Relaxed structures: Pm-3m NdZn(100) on F-43m GaP(100)

9 cells of NdZn(100) on 8 of GaP(100), with [001] along [001]; the film is strained by −0.8% and −0.8% in the plane and +1.2% along its normal. The learned potential PET-MAD placed the film on the substrate, for up to three pairs of terminations. DFT then relaxed up to 6 Å on each side of the interface, with the rest of the substrate held and the rest of the film rigid, and the same atoms of each slab alone.

The interface (56 Ga, 36 Nd, 56 P and 36 Zn atoms), relaxed in r2SCAN+rVV10:
184
Lattice="7.6854 7.6854 0 -7.6854 7.6854 0 0 0 48" pbc="T T F"
P -1.919 3.831 7.01
P -5.761 7.674 7.01
P 1.924 7.674 7.01
P -1.919 11.517 7.01
Ga -3.376 3.841 8.703
Ga -0.467 3.842 8.707
Ga -7.219 7.684 8.703
Ga -4.31 7.685 8.707
Ga 0.466 7.684 8.703
Ga 3.375 7.685 8.707
Ga -3.376 11.527 8.703
Ga -0.467 11.527 8.707
P 0.002 1.92 9.985
P -3.841 5.763 9.985
P 0 5.765 9.985
P 3.845 5.763 9.985
P -3.843 9.608 9.985
P 0.002 9.605 9.985
P 3.843 9.608 9.985
P 0 13.45 9.985
Ga 1.923 1.947 11.365
Ga 1.922 5.737 11.363
Ga -1.92 5.79 11.365
Ga 5.765 5.79 11.365
Ga -1.92 9.58 11.363
Ga 1.923 9.632 11.365
Ga 5.765 9.58 11.363
Ga 1.922 13.422 11.363
P -1.922 3.842 12.707
P 1.921 3.842 12.734
P -5.765 7.684 12.707
P -1.922 7.685 12.734
P 1.92 7.684 12.707
P 5.763 7.685 12.734
P -1.922 11.527 12.707
P 1.921 11.527 12.734
Ga 0 0 14.073
Ga -3.843 3.843 14.073
Ga 0 3.843 14.073
Ga 3.843 3.843 14.073
Ga -3.843 7.685 14.073
Ga 0 7.685 14.073
Ga 3.843 7.685 14.073
Ga 0 11.528 14.073
P 0 1.921 15.432
P -3.843 5.764 15.432
P 0 5.764 15.432
P 3.843 5.764 15.432
P -3.843 9.607 15.432
P 0 9.607 15.432
P 3.843 9.607 15.432
P 0 13.45 15.432
Ga -1.921 1.921 16.791
Ga 1.921 1.921 16.791
Ga -5.764 5.764 16.791
Ga -1.921 5.764 16.791
Ga 1.921 5.764 16.791
Ga 5.764 5.764 16.791
Ga -1.921 9.607 16.791
Ga 1.921 9.607 16.791
P -1.921 3.843 18.149
P 1.921 3.843 18.149
P -5.764 7.685 18.149
P -1.921 7.685 18.149
P 1.921 7.685 18.149
P 5.764 7.685 18.149
P -1.921 11.528 18.149
P 1.921 11.528 18.149
Ga 0 0 19.508
Ga -3.843 3.843 19.508
Ga 0 3.843 19.508
Ga 3.843 3.843 19.508
Ga -3.843 7.685 19.508
Ga 0 7.685 19.508
Ga 3.843 7.685 19.508
Ga 0 11.528 19.508
P -0.028 1.91 20.849
P 3.844 5.79 20.807
P 0.054 9.594 20.833
P -3.849 5.753 20.892
P -0.038 5.78 20.876
P -3.85 9.574 20.894
P 3.845 9.605 20.906
P 0.06 13.471 20.878
Ga 1.939 5.803 22.144
Ga 5.762 5.792 22.125
Ga -5.835 9.528 22.231
Ga -1.84 9.525 22.174
Ga -1.906 1.906 22.261
Ga -5.721 5.827 22.325
Ga -1.955 5.816 22.288
Ga 1.916 9.58 22.271
P 1.932 3.865 23.399
P -1.909 11.528 23.358
P 5.755 7.642 23.625
P -1.898 3.826 23.673
P 1.899 7.643 23.663
P -1.872 7.709 23.688
P 1.888 11.508 23.667
P -5.81 7.704 23.774
Ga -3.812 11.23 24.646
Ga 0.159 4.404 24.808
Ga -0.193 12.018 24.836
Ga -3.796 8.538 24.867
Ga -0.121 14.646 25.042
Ga -3.849 4.11 25.062
Ga -0.002 7.08 25.106
Ga 3.854 7.512 25.066
Nd 1.797 9.662 26.049
Nd -1.667 1.937 26.106
P 4.033 5.428 26.273
P 1.031 2.802 26.647
P -0.829 10.527 26.754
P -3.54 7.644 27.038
Nd 1.272 5.47 27.429
Nd -6.284 7.851 27.511
Nd -3.767 10.495 27.561
Nd -0.969 13.152 27.658
Nd -3.634 4.98 27.895
Nd -0.917 7.987 27.969
Nd 3.937 7.734 28.141
Zn 0.603 2.829 29.07
Zn 6.628 8.25 29.426
Zn -1.028 5.095 29.511
Zn -3.728 7.826 29.488
Zn 4.56 10.268 29.452
Zn -1.219 10.606 29.544
Zn 1.506 13.185 29.571
Zn 4.125 5.157 29.7
Zn 1.474 7.686 29.714
Nd 1.591 10.441 30.969
Nd 1.499 5.178 31.295
Nd -6.215 7.963 31.322
Nd -3.643 5.328 31.424
Nd -1.094 7.867 31.447
Nd -3.66 10.364 31.37
Nd -1.035 13.062 31.38
Nd -1.065 2.755 31.512
Nd 4.078 7.821 31.486
Zn 1.49 2.735 33.196
Zn -1.072 5.297 33.196
Zn 4.052 5.297 33.196
Zn -3.634 7.859 33.196
Zn 1.49 7.859 33.196
Zn 6.614 7.859 33.196
Zn -1.072 10.421 33.196
Zn 4.052 10.421 33.196
Zn 1.49 12.983 33.196
Nd -1.072 2.735 35.044
Nd -3.634 5.297 35.044
Nd 1.49 5.297 35.044
Nd -6.195 7.859 35.044
Nd -1.072 7.859 35.044
Nd 4.052 7.859 35.044
Nd -3.634 10.421 35.044
Nd 1.49 10.421 35.044
Nd -1.072 12.983 35.044
Zn 1.496 2.736 36.979
Zn -1.066 5.298 36.979
Zn 4.057 5.298 36.979
Zn -3.628 7.859 36.979
Zn 1.496 7.859 36.979
Zn 6.619 7.859 36.979
Zn -1.066 10.421 36.979
Zn 4.057 10.421 36.979
Zn 1.496 12.983 36.979
Nd -1.068 2.727 38.902
Nd -3.63 5.288 38.902
Nd 1.494 5.288 38.902
Nd -6.192 7.85 38.902
Nd -1.068 7.85 38.902
Nd 4.056 7.85 38.902
Nd -3.63 10.412 38.902
Nd 1.494 10.412 38.902
Nd -1.068 12.974 38.902
Zn 1.498 2.728 40.673
Zn -1.064 5.289 40.673
Zn 4.06 5.289 40.673
Zn -3.625 7.851 40.673
Zn 1.498 7.851 40.673
Zn 6.622 7.851 40.673
Zn -1.064 10.413 40.673
Zn 4.06 10.413 40.673
Zn 1.498 12.975 40.673

The strained slab of Pm-3m NdZn(100) alone (36 Nd and 36 Zn atoms), relaxed in r2SCAN+rVV10:
72
Lattice="7.6854 7.6854 0 -7.6854 7.6854 0 0 0 26.88" pbc="T T F"
Nd -0.89 2.525 7.184
Nd -3.451 5.086 7.184
Nd 1.672 5.087 7.184
Nd -6.012 7.648 7.185
Nd -0.888 7.649 7.183
Nd 4.233 7.649 7.184
Nd -3.45 10.21 7.184
Nd 1.673 10.209 7.183
Nd -0.889 12.771 7.185
Zn 1.672 2.526 8.856
Zn -0.889 5.087 8.858
Zn 4.234 5.087 8.857
Zn -3.45 7.647 8.857
Zn 1.672 7.648 8.859
Zn 6.795 7.648 8.856
Zn -0.888 10.209 8.858
Zn 4.233 10.21 8.858
Zn 1.673 12.77 8.857
Nd -0.89 2.525 10.746
Nd -3.451 5.086 10.746
Nd 1.672 5.086 10.746
Nd -6.013 7.648 10.745
Nd -0.89 7.648 10.747
Nd 4.234 7.648 10.746
Nd -3.451 10.21 10.746
Nd 1.672 10.21 10.747
Nd -0.89 12.772 10.746
Zn 1.673 2.526 12.541
Zn -0.889 5.088 12.541
Zn 4.235 5.088 12.541
Zn -3.451 7.649 12.541
Zn 1.673 7.649 12.541
Zn 6.796 7.649 12.541
Zn -0.889 10.211 12.541
Zn 4.235 10.211 12.541
Zn 1.673 12.773 12.541
Nd -0.889 2.526 14.39
Nd -3.451 5.088 14.39
Nd 1.673 5.088 14.39
Nd -6.013 7.649 14.39
Nd -0.889 7.649 14.39
Nd 4.235 7.649 14.39
Nd -3.451 10.211 14.39
Nd 1.673 10.211 14.39
Nd -0.889 12.773 14.39
Zn 1.678 2.526 16.324
Zn -0.884 5.088 16.324
Zn 4.24 5.088 16.324
Zn -3.445 7.65 16.324
Zn 1.678 7.65 16.324
Zn 6.802 7.65 16.324
Zn -0.884 10.211 16.324
Zn 4.24 10.211 16.324
Zn 1.678 12.773 16.324
Nd -0.885 2.517 18.247
Nd -3.447 5.079 18.247
Nd 1.676 5.079 18.247
Nd -6.009 7.641 18.247
Nd -0.885 7.641 18.247
Nd 4.238 7.641 18.247
Nd -3.447 10.202 18.247
Nd 1.676 10.202 18.247
Nd -0.885 12.764 18.247
Zn 1.681 2.518 20.018
Zn -0.881 5.08 20.018
Zn 4.243 5.08 20.018
Zn -3.443 7.641 20.018
Zn 1.681 7.641 20.018
Zn 6.805 7.641 20.018
Zn -0.881 10.203 20.018
Zn 4.243 10.203 20.018
Zn 1.681 12.765 20.018

The interface (56 Ga, 36 Nd, 56 P and 36 Zn atoms), relaxed in r2SCAN+rVV10:
184
Lattice="7.6854 7.6854 0 -7.6854 7.6854 0 0 0 46.08" pbc="T T F"
Ga 1.922 1.923 6.936
Ga -1.921 5.766 6.936
Ga 5.764 5.766 6.936
Ga 1.922 9.608 6.936
P -1.916 3.591 7.066
P 1.925 4.096 7.066
P -5.759 7.434 7.066
P 1.927 7.434 7.066
P -1.918 7.939 7.066
P 5.767 7.939 7.066
P -1.916 11.277 7.066
P 1.925 11.782 7.066
Ga -3.838 3.842 8.513
Ga 0.003 3.841 8.514
Ga -7.681 7.685 8.513
Ga -3.84 7.684 8.514
Ga 0.005 7.685 8.513
Ga 3.846 7.684 8.514
Ga -3.838 11.527 8.513
Ga 0.003 11.527 8.514
P 0.007 1.92 9.898
P -3.836 5.762 9.898
P -0.002 5.763 9.897
P 3.849 5.762 9.898
P -3.845 9.605 9.897
P 0.007 9.605 9.898
P 3.841 9.605 9.897
P -0.002 13.448 9.897
Ga -1.92 1.922 11.245
Ga -5.763 5.765 11.245
Ga 1.923 5.765 11.245
Ga -1.92 9.607 11.245
Ga -1.917 5.763 11.253
Ga -5.759 9.606 11.253
Ga 1.926 9.606 11.253
Ga -1.917 13.449 11.253
P -1.921 3.843 12.606
P 1.921 3.843 12.606
P -5.764 7.685 12.606
P -1.921 7.685 12.606
P 1.921 7.685 12.606
P 5.764 7.685 12.606
P -1.921 11.528 12.606
P 1.921 11.528 12.606
Ga 0 0 13.965
Ga -3.843 3.843 13.965
Ga 0 3.843 13.965
Ga 3.843 3.843 13.965
Ga -3.843 7.685 13.965
Ga 0 7.685 13.965
Ga 3.843 7.685 13.965
Ga 0 11.528 13.965
P 0 1.921 15.323
P -3.843 5.764 15.323
P 0 5.764 15.323
P 3.843 5.764 15.323
P -3.843 9.607 15.323
P 0 9.607 15.323
P 3.843 9.607 15.323
P 0 13.45 15.323
Ga -1.921 1.921 16.682
Ga 1.921 1.921 16.682
Ga -5.764 5.764 16.682
Ga -1.921 5.764 16.682
Ga 1.921 5.764 16.682
Ga 5.764 5.764 16.682
Ga -1.921 9.607 16.682
Ga 1.921 9.607 16.682
P -1.921 3.843 18.041
P 1.921 3.843 18.041
P -5.764 7.685 18.041
P -1.921 7.685 18.041
P 1.921 7.685 18.041
P 5.764 7.685 18.041
P -1.921 11.528 18.041
P 1.921 11.528 18.041
Ga 0.006 0.018 19.396
Ga 3.838 3.841 19.414
Ga -3.851 3.859 19.384
Ga 0.005 3.878 19.396
Ga -3.848 7.702 19.402
Ga 0.011 7.66 19.388
Ga 3.831 7.652 19.411
Ga 0.006 11.515 19.397
P -0.003 1.966 20.737
P 3.795 9.616 20.718
P 0.018 13.449 20.716
P 3.794 5.741 20.804
P -3.846 5.771 20.752
P 0.054 5.784 20.803
P -3.85 9.608 20.787
P 0.016 9.56 20.75
Ga -1.957 2.001 22.03
Ga -1.909 5.824 22.074
Ga 1.924 9.531 22.136
Ga -1.9 9.587 22.113
Ga -1.904 13.459 22.068
Ga 1.899 13.457 22.105
Ga 1.882 1.974 22.164
Ga 1.936 5.727 22.306
P 5.878 7.758 23.357
P -1.836 11.534 23.429
P -2.021 3.955 23.517
P -5.938 7.705 23.53
P 1.901 11.464 23.559
P 1.908 3.774 23.745
P -1.942 7.634 23.667
P 1.99 7.687 23.755
Ga -3.952 8.801 24.389
Ga -0.276 2.692 24.61
Ga 4.182 6.779 24.653
Ga 0.003 12.553 24.746
Nd -0.007 9.581 24.878
Nd -4.371 5.721 25.034
Nd 4.076 9.824 24.958
Nd -0.073 5.636 25.121
Nd 7.369 7.572 25.782
Nd -3.091 11.918 25.913
Nd 2.018 2.387 26.377
Nd -2.486 7.723 26.656
Nd 2.246 7.729 26.704
Zn 2.057 10.715 27.146
Zn -0.892 2.791 27.154
Zn -0.095 12.403 27.386
Zn -2.7 4.725 27.487
Zn 4.964 7.224 27.546
Zn -5.403 7.307 27.689
Zn 2.233 4.982 27.895
Zn -0.142 7.135 28.063
Zn -2.947 10.053 28.228
Nd 4.706 9.875 29.254
Nd -0.199 9.966 29.366
Nd -0.336 4.658 29.511
Nd 7.431 7.475 29.546
Nd 2.313 12.57 29.473
Nd 4.93 4.965 29.608
Nd 2.26 2.274 29.719
Nd -2.864 7.291 29.708
Nd 2.358 7.387 29.824
Zn -0.264 2.269 31.411
Zn -2.825 4.831 31.411
Zn 2.298 4.831 31.411
Zn -5.387 7.393 31.411
Zn -0.264 7.393 31.411
Zn 4.86 7.393 31.411
Zn -2.826 9.955 31.411
Zn 2.298 9.955 31.411
Zn -0.264 12.517 31.411
Nd -0.264 4.831 33.26
Nd -2.825 7.393 33.26
Nd 2.298 7.393 33.26
Nd -5.387 9.955 33.26
Nd -0.264 9.955 33.26
Nd 4.86 9.955 33.26
Nd -2.825 12.517 33.26
Nd 2.298 12.517 33.26
Nd -0.264 15.078 33.26
Zn -0.258 2.27 35.195
Zn -2.82 4.832 35.195
Zn 2.304 4.832 35.195
Zn -5.382 7.393 35.195
Zn -0.258 7.393 35.195
Zn 4.865 7.393 35.195
Zn -2.82 9.955 35.195
Zn 2.304 9.955 35.195
Zn -0.258 12.517 35.195
Nd -0.26 4.822 37.117
Nd -2.822 7.384 37.117
Nd 2.302 7.384 37.117
Nd -5.384 9.946 37.117
Nd -0.26 9.946 37.117
Nd 4.864 9.946 37.117
Nd -2.822 12.508 37.117
Nd 2.302 12.508 37.117
Nd -0.26 15.07 37.117
Zn -0.256 2.261 38.888
Zn -2.817 4.823 38.888
Zn 2.306 4.823 38.888
Zn -5.379 7.385 38.888
Zn -0.256 7.385 38.888
Zn 4.868 7.385 38.888
Zn -2.817 9.947 38.888
Zn 2.306 9.947 38.888
Zn -0.256 12.509 38.888

The interface (56 Ga, 36 Nd, 56 P and 36 Zn atoms), relaxed in r2SCAN+rVV10:
184
Lattice="7.6854 7.6854 0 -7.6854 7.6854 0 0 0 48" pbc="T T F"
P -1.919 3.831 7.382
P -5.761 7.674 7.382
P 1.924 7.674 7.382
P -1.919 11.517 7.382
Ga -3.376 3.841 9.075
Ga -0.467 3.842 9.079
Ga -7.219 7.684 9.075
Ga -4.31 7.685 9.079
Ga 0.466 7.684 9.075
Ga 3.375 7.685 9.079
Ga -3.376 11.527 9.075
Ga -0.467 11.527 9.079
P 0.002 1.92 10.357
P -3.841 5.763 10.357
P 0 5.765 10.357
P 3.845 5.763 10.357
P -3.843 9.608 10.357
P 0.002 9.605 10.357
P 3.843 9.608 10.357
P 0 13.45 10.357
Ga 1.923 1.947 11.737
Ga 1.922 5.737 11.735
Ga -1.92 5.79 11.737
Ga 5.765 5.79 11.737
Ga -1.92 9.58 11.735
Ga 1.923 9.632 11.737
Ga 5.765 9.58 11.735
Ga 1.922 13.422 11.735
P -1.922 3.842 13.079
P 1.921 3.842 13.106
P -5.765 7.684 13.079
P -1.922 7.685 13.106
P 1.92 7.684 13.079
P 5.763 7.685 13.106
P -1.922 11.527 13.079
P 1.921 11.527 13.106
Ga 0 0 14.446
Ga -3.843 3.843 14.446
Ga 0 3.843 14.446
Ga 3.843 3.843 14.446
Ga -3.843 7.685 14.446
Ga 0 7.685 14.446
Ga 3.843 7.685 14.446
Ga 0 11.528 14.446
P 0 1.921 15.804
P -3.843 5.764 15.804
P 0 5.764 15.804
P 3.843 5.764 15.804
P -3.843 9.607 15.804
P 0 9.607 15.804
P 3.843 9.607 15.804
P 0 13.45 15.804
Ga -1.921 1.921 17.163
Ga 1.921 1.921 17.163
Ga -5.764 5.764 17.163
Ga -1.921 5.764 17.163
Ga 1.921 5.764 17.163
Ga 5.764 5.764 17.163
Ga -1.921 9.607 17.163
Ga 1.921 9.607 17.163
P -1.921 3.843 18.521
P 1.921 3.843 18.521
P -5.764 7.685 18.521
P -1.921 7.685 18.521
P 1.921 7.685 18.521
P 5.764 7.685 18.521
P -1.921 11.528 18.521
P 1.921 11.528 18.521
Ga 0 0 19.88
Ga -3.843 3.843 19.88
Ga 0 3.843 19.88
Ga 3.843 3.843 19.88
Ga -3.843 7.685 19.88
Ga 0 7.685 19.88
Ga 3.843 7.685 19.88
Ga 0 11.528 19.88
P -0.007 1.92 21.241
P -3.85 5.767 21.226
P -0.014 5.765 21.247
P 3.844 5.764 21.236
P -3.813 9.605 21.242
P 0.016 9.604 21.229
P 3.833 9.601 21.244
P -0.032 13.459 21.239
Ga -1.953 5.772 22.613
Ga 1.928 5.786 22.591
Ga 5.738 5.776 22.639
Ga -5.754 9.611 22.568
Ga -1.876 9.612 22.613
Ga 1.91 9.579 22.62
Ga 5.756 9.609 22.612
Ga 1.906 13.45 22.558
P 1.913 3.846 23.911
P -5.699 7.672 23.924
P 1.873 11.544 23.933
P -2.036 3.844 23.956
P -1.863 7.692 23.975
P 1.922 7.675 24.01
P 5.714 7.704 24.001
P -1.85 11.525 23.972
Ga -0.053 3.936 25.196
Ga -7.614 7.639 25.236
Ga -3.825 11.436 25.236
Ga -3.781 7.777 25.307
Ga 0.029 7.485 25.418
Ga 3.677 11.455 25.384
Ga 0.084 11.606 25.436
Ga 3.781 7.881 25.488
P -0.343 1.878 26.46
P 4.101 5.763 26.523
P -3.613 5.768 26.739
P 0.1 9.532 26.797
Zn -4.074 9.727 26.94
Zn 0.11 5.51 27.029
Zn 6.035 7.09 27.086
Zn 2.729 9.614 27.061
Zn 0.604 13.528 27.074
Zn -5.053 7.56 27.638
Zn 1.207 3.088 27.67
Nd -2.256 3.391 27.779
Nd -1.763 11.717 27.85
Zn 2.679 4.966 28.18
Zn 1.154 7.391 28.179
Nd -1.932 7.652 28.195
Nd 0.171 0.498 29.06
Nd 3.915 7.502 29.143
Nd -5.04 5.166 29.262
Nd 0.945 10.045 29.501
Nd -4.454 9.976 29.812
Nd 0.381 4.995 29.938
Zn -0.214 12.946 30.415
Zn -2.436 5.173 30.736
Zn 3.872 10.312 30.673
Zn 3.452 5.104 30.968
Zn -1.709 10.17 30.975
Zn -4.15 7.331 31.089
Zn 0.959 7.608 31.101
Zn 5.933 7.416 31.346
Zn 0.695 2.353 31.362
Nd -1.763 2.38 32.993
Nd -4.325 4.942 32.993
Nd 0.799 4.942 32.993
Nd -6.886 7.504 32.993
Nd -1.763 7.504 32.993
Nd 3.361 7.504 32.993
Nd -4.324 10.066 32.993
Nd 0.799 10.066 32.993
Nd -1.763 12.627 32.993
Zn 0.799 2.38 34.841
Zn -1.763 4.942 34.841
Zn 3.361 4.942 34.841
Zn -4.325 7.504 34.841
Zn 0.799 7.504 34.841
Zn 5.923 7.504 34.841
Zn -1.763 10.066 34.841
Zn 3.361 10.066 34.841
Zn 0.799 12.627 34.841
Nd -1.764 2.376 36.738
Nd -4.326 4.938 36.738
Nd 0.798 4.938 36.738
Nd -6.888 7.5 36.738
Nd -1.764 7.5 36.738
Nd 3.359 7.5 36.738
Nd -4.326 10.062 36.738
Nd 0.798 10.062 36.738
Nd -1.764 12.623 36.738
Zn 0.799 2.375 38.733
Zn -1.763 4.936 38.733
Zn 3.361 4.936 38.733
Zn -4.324 7.498 38.733
Zn 0.799 7.498 38.733
Zn 5.923 7.498 38.733
Zn -1.763 10.06 38.733
Zn 3.361 10.06 38.733
Zn 0.799 12.622 38.733
Nd -1.765 2.368 40.495
Nd -4.327 4.93 40.495
Nd 0.797 4.93 40.495
Nd -6.888 7.492 40.495
Nd -1.765 7.492 40.495
Nd 3.359 7.492 40.495
Nd -4.327 10.054 40.495
Nd 0.797 10.054 40.495
Nd -1.765 12.616 40.495

The strained slab of Pm-3m NdZn(100) alone (36 Nd and 36 Zn atoms), relaxed in r2SCAN+rVV10:
72
Lattice="7.6854 7.6854 0 -7.6854 7.6854 0 0 0 26.88" pbc="T T F"
Zn 0.733 6.815 6.984
Zn -2.531 10.077 6.984
Zn 3.999 10.081 6.984
Zn 0.737 13.346 6.984
Zn -1.431 4.56 7.159
Zn 2.897 4.556 7.157
Zn -4.785 7.914 7.159
Zn 6.258 7.917 7.158
Zn 0.735 2.394 7.366
Nd 0.735 10.079 8.359
Nd -4.381 4.964 8.747
Nd -1.836 7.509 8.748
Nd 3.305 7.509 8.744
Nd -1.836 12.65 8.744
Nd -1.842 2.394 9.177
Nd 0.734 4.971 9.175
Nd -6.951 7.503 9.177
Nd -4.374 10.08 9.176
Zn 0.736 7.818 10.548
Zn -1.527 10.081 10.548
Zn 2.996 10.079 10.548
Zn 0.733 12.341 10.548
Zn -1.94 5.069 10.78
Zn 3.41 5.07 10.778
Zn -4.276 7.405 10.78
Zn 5.744 7.404 10.778
Zn 0.734 2.395 10.961
Nd -1.828 2.394 12.602
Nd -4.39 4.956 12.602
Nd 0.734 4.956 12.602
Nd -6.952 7.518 12.602
Nd -1.828 7.518 12.602
Nd 3.296 7.518 12.602
Nd -4.39 10.08 12.602
Nd 0.734 10.08 12.602
Nd -1.828 12.642 12.602
Zn 0.734 2.394 14.451
Zn -1.828 4.956 14.451
Zn 3.296 4.956 14.451
Zn -4.39 7.518 14.451
Zn 0.734 7.518 14.451
Zn 5.857 7.518 14.451
Zn -1.828 10.08 14.451
Zn 3.296 10.08 14.451
Zn 0.734 12.642 14.451
Nd -1.83 2.39 16.347
Nd -4.391 4.952 16.347
Nd 0.732 4.952 16.347
Nd -6.953 7.514 16.347
Nd -1.83 7.514 16.347
Nd 3.294 7.514 16.347
Nd -4.391 10.076 16.347
Nd 0.732 10.076 16.347
Nd -1.83 12.638 16.347
Zn 0.734 2.389 18.343
Zn -1.828 4.951 18.343
Zn 3.296 4.951 18.343
Zn -4.39 7.513 18.343
Zn 0.734 7.513 18.343
Zn 5.858 7.513 18.343
Zn -1.828 10.074 18.343
Zn 3.296 10.074 18.343
Zn 0.734 12.636 18.343
Nd -1.83 2.383 20.104
Nd -4.392 4.944 20.104
Nd 0.732 4.944 20.104
Nd -6.954 7.506 20.104
Nd -1.83 7.506 20.104
Nd 3.294 7.506 20.104
Nd -4.392 10.068 20.104
Nd 0.732 10.068 20.104
Nd -1.83 12.63 20.104
